Relaxed structures from a DFT study of Sb on Si's site in GeSi3 (P-4m2)

They can include metastable forms and reference structures, such as a clean host or a free molecule. Learned potentials proposed many of the starting structures, and made any amorphous part.

A periodic cell (Ge12SbSi35, charge +1), relaxed in r2SCAN:
48
Lattice="-3.8855 -7.7711 -5.4926 3.8855 -7.7711 5.4926 -7.7711 3.8855 5.4926" pbc="T T T"
Si -5.874 -5.835 -2.741
Si -1.963 -11.664 -1.422
Si -5.831 -7.775 -1.407
Si -5.817 -3.887 -1.428
Si -1.939 -7.928 -1.276
Si -1.938 -3.731 -1.279
Ge -7.769 -7.769 0.005
Ge -3.923 -7.78 0.041
Ge -7.762 -3.919 -0.033
Ge -3.921 -3.875 0.041
Si -0.167 -13.605 1.273
Si -7.597 -1.939 1.277
Si -3.9 -9.73 1.415
Si -0.011 -9.731 1.416
Si -7.759 -5.831 1.403
Si -3.88 -5.829 1.414
Si 0.003 -5.824 1.41
Si -3.871 -1.925 1.416
Si 0.001 -1.926 1.421
Si -5.841 -9.718 2.746
Si -1.955 -9.707 2.748
Si 1.936 -9.685 2.735
Si -9.706 -5.855 2.737
Si -1.935 -5.816 2.746
Sb -9.711 -1.945 2.741
Si -5.824 -5.83 2.75
Si -5.788 -1.937 2.777
Si -1.937 -1.945 2.759
Si -5.833 -11.656 4.075
Si -5.829 -7.778 4.074
Si -1.926 -7.759 4.068
Si 1.922 -7.762 4.068
Si -5.819 -3.895 4.088
Si -1.942 -3.885 4.09
Si -5.823 0.015 4.088
Ge -0.003 -7.768 5.496
Ge -7.786 -7.739 5.453
Ge -3.873 -7.733 5.457
Ge -7.729 -3.894 5.534
Ge -3.883 -3.883 5.497
Ge -0.005 -3.882 5.495
Ge -7.728 0.016 5.534
Si -3.889 -5.824 6.894
Si -0.027 -5.825 6.885
Si -3.889 -1.942 6.888
Si -1.955 -5.826 8.239
Si -5.824 -1.94 8.234
Ge -3.902 -3.923 10.946

A periodic cell (Ge12SbSi35, charge +1), relaxed in r2SCAN:
48
Lattice="-3.8855 -7.7711 -5.4926 3.8855 -7.7711 5.4926 -7.7711 3.8855 5.4926" pbc="T T T"
Si -5.995 -5.83 -2.63
Si -1.985 -11.649 -1.449
Si -5.837 -7.801 -1.372
Si -1.923 -7.798 -1.37
Si -5.841 -3.856 -1.372
Si -1.925 -3.853 -1.37
Ge -3.89 -11.646 0.002
Ge -3.88 -7.764 0.01
Ge -7.783 -3.883 0.028
Ge -3.88 -3.885 0.008
Sb -0.005 -13.598 1.39
Si -3.886 -9.711 1.395
Si -0.009 -9.689 1.411
Si -7.758 -5.835 1.402
Si -3.87 -5.823 1.399
Si -0.007 -5.832 1.404
Si 0.006 -1.97 1.412
Si -7.725 -1.934 1.399
Si -3.872 -1.947 1.401
Si -5.83 -9.713 2.732
Si -1.955 -9.713 2.747
Si -9.704 -5.811 2.732
Si -5.811 -5.813 2.732
Si -1.938 -1.943 2.747
Si -1.939 -5.827 2.754
Si -5.799 -1.944 2.756
Si -9.557 -1.939 2.867
Si -5.788 -11.665 4.045
Si -5.782 -7.762 4.045
Si 1.897 -7.786 4.042
Si -1.939 -7.772 4.083
Si -5.817 -3.887 4.085
Si -1.938 -3.885 4.083
Si -5.821 -0.003 4.086
Ge -7.771 -7.606 5.353
Ge -7.775 3.721 5.356
Ge -3.876 -7.766 5.496
Ge -0.003 -7.786 5.494
Ge -7.746 -3.88 5.508
Ge -3.879 -3.884 5.489
Ge -7.749 -0.009 5.51
Ge -3.897 -0.01 5.513
Si -3.89 -5.824 6.88
Si -0.041 -5.834 6.865
Si -3.892 -1.954 6.894
Si -5.829 -5.845 8.217
Si -1.957 -5.845 8.226
Si -5.834 -1.947 8.226

A periodic cell (Ge24SbSi71, charge +1), relaxed in r2SCAN:
96
Lattice="7.7711 0 -10.9852 3.8855 11.6566 -5.4926 7.7711 3.8855 10.9852" pbc="T T T"
Si 9.717 7.773 -12.39
Si 9.697 11.628 -12.358
Si 13.611 11.624 -12.359
Ge 11.657 7.777 -10.988
Ge 11.654 11.66 -10.977
Sb 7.772 1.941 -9.598
Si 11.657 5.836 -9.585
Si 7.771 5.878 -9.567
Si 7.775 9.712 -9.58
Si 11.659 9.713 -9.58
Si 15.529 13.591 -9.592
Si 9.722 5.834 -8.24
Si 9.716 9.716 -8.238
Si 13.6 9.714 -8.236
Si 9.876 1.944 -8.128
Si 5.811 3.915 -6.866
Si 9.726 3.917 -6.862
Si 5.83 7.768 -6.898
Si 9.711 7.774 -6.896
Si 13.593 7.771 -6.897
Si 5.862 11.645 -6.932
Si 9.712 11.66 -6.901
Si 13.597 11.658 -6.901
Ge 7.767 3.881 -5.483
Ge 11.671 3.896 -5.473
Ge 7.77 7.766 -5.494
Ge 11.653 7.773 -5.496
Ge 7.775 11.648 -5.491
Ge 11.654 11.662 -5.503
Ge 15.537 11.652 -5.497
Si 3.885 1.942 -4.088
Si 7.768 1.941 -4.082
Si 3.889 5.829 -4.088
Si 7.773 5.828 -4.088
Si 11.657 5.84 -4.083
Si 3.884 9.665 -4.075
Si 7.777 9.706 -4.092
Si 11.643 9.721 -4.108
Si 15.537 9.711 -4.096
Si 11.67 13.6 -4.098
Si 15.535 13.591 -4.093
Si 13.605 5.835 -2.755
Si 5.836 9.709 -2.752
Si 13.582 9.734 -2.772
Si 17.473 13.597 -2.751
Si 5.823 1.947 -2.745
Si 9.712 1.945 -2.745
Si 5.831 5.83 -2.746
Si 9.715 5.831 -2.743
Si 9.715 9.715 -2.747
Si 9.744 13.6 -2.742
Si 13.601 13.6 -2.746
Si 1.979 3.902 -1.438
Si 5.829 3.888 -1.405
Si 9.711 3.888 -1.405
Si 13.558 3.874 -1.442
Si 5.827 7.77 -1.404
Si 9.709 7.773 -1.404
Si 13.56 7.791 -1.44
Si 9.715 11.654 -1.405
Si 13.594 11.658 -1.406
Ge 15.541 7.949 -0.124
Ge 3.891 3.895 0.004
Ge 7.77 3.887 -0.002
Ge 11.649 3.879 0.004
Ge 7.767 7.771 -0.001
Ge 11.649 7.779 0.003
Ge 7.785 11.64 0.013
Ge 11.655 11.658 -0.002
Ge 15.542 11.68 -0.013
Ge 15.522 15.537 0.016
Si 3.938 1.942 1.39
Si 7.749 5.828 1.396
Si 11.599 5.828 1.392
Si 7.773 9.702 1.411
Si 11.646 9.718 1.402
Si 11.652 13.6 1.397
Si 5.82 5.83 2.75
Si 13.588 9.716 2.74
Si 9.7 13.583 2.725
Si 13.603 13.583 2.729
Si 9.675 5.829 2.751
Si 9.711 9.712 2.753
Si 13.436 5.829 2.854
Si 5.827 3.888 4.09
Si 9.709 3.884 4.087
Si 9.71 7.771 4.091
Si 9.707 11.656 4.088
Ge 11.652 15.367 5.367
Ge 7.769 3.884 5.488
Ge 7.766 7.772 5.487
Ge 11.637 7.775 5.511
Ge 11.656 11.635 5.481
Si 7.77 5.829 6.884
Si 9.707 5.831 8.228
Si 9.717 9.733 8.22

A periodic cell (Ge12SbSi35, charge +1), relaxed in HSE06:
48
Lattice="-3.8855 -7.7711 -5.4926 3.8855 -7.7711 5.4926 -7.7711 3.8855 5.4926" pbc="T T T"
Si -5.979 -5.829 -2.639
Si -1.981 -11.651 -1.442
Si -5.838 -7.8 -1.373
Si -1.926 -7.797 -1.371
Si -5.838 -3.856 -1.375
Si -1.927 -3.854 -1.371
Ge -3.89 -11.65 0.003
Ge -3.882 -7.762 0.009
Ge -7.779 -3.884 0.024
Ge -3.88 -3.885 0.007
Sb 0.003 -13.599 1.391
Si -3.888 -9.711 1.391
Si -0.007 -9.688 1.406
Si -7.759 -5.834 1.4
Si -3.871 -5.822 1.397
Si -0.001 -5.83 1.4
Si 0.007 -1.971 1.408
Si -7.728 -1.936 1.396
Si -3.873 -1.947 1.4
Si -5.832 -9.713 2.733
Si -1.954 -9.711 2.743
Si -9.705 -5.814 2.733
Si -5.811 -5.814 2.733
Si -1.936 -5.828 2.75
Si -1.938 -1.945 2.746
Si -5.803 -1.944 2.754
Si -9.563 -1.938 2.861
Si 1.902 -7.784 4.05
Si -5.792 -11.665 4.053
Si -5.79 -7.763 4.052
Si -1.942 -7.772 4.086
Si -5.82 -3.887 4.089
Si -1.939 -3.887 4.086
Si -5.822 -0.002 4.088
Ge -7.774 -7.616 5.366
Ge -7.775 3.73 5.367
Ge -3.88 -7.767 5.496
Ge -0.003 -7.786 5.494
Ge -7.752 -3.877 5.507
Ge -3.881 -3.886 5.489
Ge -7.752 -0.008 5.508
Ge -3.896 -0.008 5.51
Si -3.891 -5.826 6.881
Si -0.035 -5.836 6.866
Si -3.891 -1.953 6.888
Si -5.831 -5.842 8.219
Si -1.954 -5.842 8.225
Si -5.829 -1.947 8.227

A periodic cell (Ge12SbSi35, net moment 1 μB), relaxed in HSE06:
48
Lattice="-3.8855 -7.7711 -5.4926 3.8855 -7.7711 5.4926 -7.7711 3.8855 5.4926" pbc="T T T"
Si -5.988 -5.829 -2.631
Si -1.977 -11.646 -1.446
Si -5.835 -7.799 -1.378
Si -1.927 -7.796 -1.376
Si -5.835 -3.856 -1.379
Si -1.926 -3.857 -1.376
Ge -3.887 -11.648 0.005
Ge -3.881 -7.768 0.011
Ge -7.778 -3.88 0.023
Ge -3.876 -3.88 0.009
Sb -0.006 -13.6 1.377
Si -3.88 -9.709 1.394
Si -0.002 -9.684 1.406
Si -7.763 -5.834 1.391
Si -3.877 -5.822 1.393
Si -0.007 -5.83 1.397
Si 0.013 -1.974 1.408
Si -7.731 -1.932 1.397
Si -3.866 -1.948 1.401
Si -5.826 -9.714 2.739
Si -9.703 -5.814 2.739
Si -5.818 -5.814 2.733
Si 1.935 -5.833 2.744
Si -1.945 -9.708 2.751
Si -1.942 -5.828 2.754
Si -5.8 -1.943 2.757
Si -1.929 -1.948 2.753
Si -9.568 -1.937 2.865
Si -5.793 -11.67 4.049
Si -5.789 -7.759 4.045
Si 1.905 -7.787 4.044
Si -1.941 -7.768 4.085
Si -5.822 -3.888 4.084
Si -1.94 -3.893 4.085
Si -5.824 0.001 4.085
Ge -7.769 -7.591 5.363
Ge -7.774 3.707 5.366
Ge -3.881 -7.768 5.497
Ge 0.002 -7.787 5.495
Ge -7.753 -3.876 5.508
Ge -3.883 -3.886 5.492
Ge -7.754 -0.01 5.511
Ge -3.894 -0.011 5.51
Si -3.894 -5.826 6.877
Si -0.041 -5.836 6.864
Si -3.893 -1.956 6.893
Si -5.83 -5.843 8.224
Si -1.96 -5.842 8.228

A periodic cell (Ge12SbSi35, charge +1), relaxed in DD-RSH-CAM:
48
Lattice="-3.8855 -7.7711 -5.4926 3.8855 -7.7711 5.4926 -7.7711 3.8855 5.4926" pbc="T T T"
Si -5.995 -5.83 -2.63
Si -1.985 -11.649 -1.449
Si -5.837 -7.801 -1.372
Si -1.923 -7.798 -1.37
Si -5.841 -3.856 -1.372
Si -1.925 -3.853 -1.37
Ge -3.89 -11.646 0.002
Ge -3.88 -7.764 0.01
Ge -7.783 -3.883 0.028
Ge -3.88 -3.885 0.008
Sb -0.005 -13.598 1.39
Si -3.886 -9.711 1.395
Si -0.009 -9.689 1.411
Si -7.758 -5.835 1.402
Si -3.87 -5.823 1.399
Si -0.007 -5.832 1.404
Si 0.006 -1.97 1.412
Si -7.725 -1.934 1.399
Si -3.872 -1.947 1.401
Si -5.83 -9.713 2.732
Si -1.955 -9.713 2.747
Si -9.704 -5.811 2.732
Si -5.811 -5.813 2.732
Si -1.938 -1.943 2.747
Si -1.939 -5.827 2.754
Si -5.799 -1.944 2.756
Si -9.557 -1.939 2.867
Si -5.788 -11.665 4.045
Si -5.782 -7.762 4.045
Si 1.897 -7.786 4.042
Si -1.939 -7.772 4.083
Si -5.817 -3.887 4.085
Si -1.938 -3.885 4.083
Si -5.821 -0.003 4.086
Ge -7.771 -7.606 5.353
Ge -7.775 3.721 5.356
Ge -3.876 -7.766 5.496
Ge -0.003 -7.786 5.494
Ge -7.746 -3.88 5.508
Ge -3.879 -3.884 5.489
Ge -7.749 -0.009 5.51
Ge -3.897 -0.01 5.513
Si -3.89 -5.824 6.88
Si -0.041 -5.834 6.865
Si -3.892 -1.954 6.894
Si -5.829 -5.845 8.217
Si -1.957 -5.845 8.226
Si -5.834 -1.947 8.226

A periodic cell (Ge12SbSi35, net moment 1 μB), relaxed in DD-RSH-CAM:
48
Lattice="-3.8855 -7.7711 -5.4926 3.8855 -7.7711 5.4926 -7.7711 3.8855 5.4926" pbc="T T T"
Si -6.003 -5.829 -2.62
Si -1.983 -11.645 -1.455
Si -5.834 -7.802 -1.38
Si -1.923 -7.799 -1.377
Si -5.835 -3.854 -1.379
Si -1.923 -3.853 -1.377
Ge -3.886 -11.647 0.007
Ge -3.879 -7.766 0.012
Ge -7.778 -3.88 0.026
Ge -3.875 -3.88 0.009
Sb -0.01 -13.598 1.381
Si -3.884 -9.707 1.396
Si -0.005 -9.689 1.41
Si -7.759 -5.836 1.393
Si -3.874 -5.821 1.396
Si -0.012 -5.831 1.401
Si -3.867 -1.95 1.403
Si 0.013 -1.972 1.411
Si -7.73 -1.93 1.399
Si -5.829 -9.714 2.74
Si -9.7 -5.812 2.737
Si -5.815 -5.813 2.734
Si 1.932 -5.833 2.743
Si -1.949 -9.71 2.751
Si -1.943 -5.827 2.76
Si -5.8 -1.944 2.759
Si -1.929 -1.947 2.752
Si -9.56 -1.937 2.875
Si -5.788 -11.67 4.042
Si -5.782 -7.759 4.04
Si 1.9 -7.788 4.036
Si -1.94 -7.77 4.081
Si -5.82 -3.888 4.08
Si -1.937 -3.889 4.082
Si -5.825 -0.001 4.082
Ge -7.769 -7.586 5.351
Ge -7.773 3.702 5.356
Ge -3.878 -7.767 5.498
Ge 0.001 -7.79 5.496
Ge -7.749 -3.88 5.511
Ge -3.88 -3.885 5.491
Ge -7.752 -0.009 5.514
Ge -3.895 -0.012 5.51
Si -3.894 -5.825 6.878
Si -0.046 -5.837 6.864
Si -3.896 -1.957 6.894
Si -5.83 -5.844 8.222
Si -1.962 -5.843 8.23
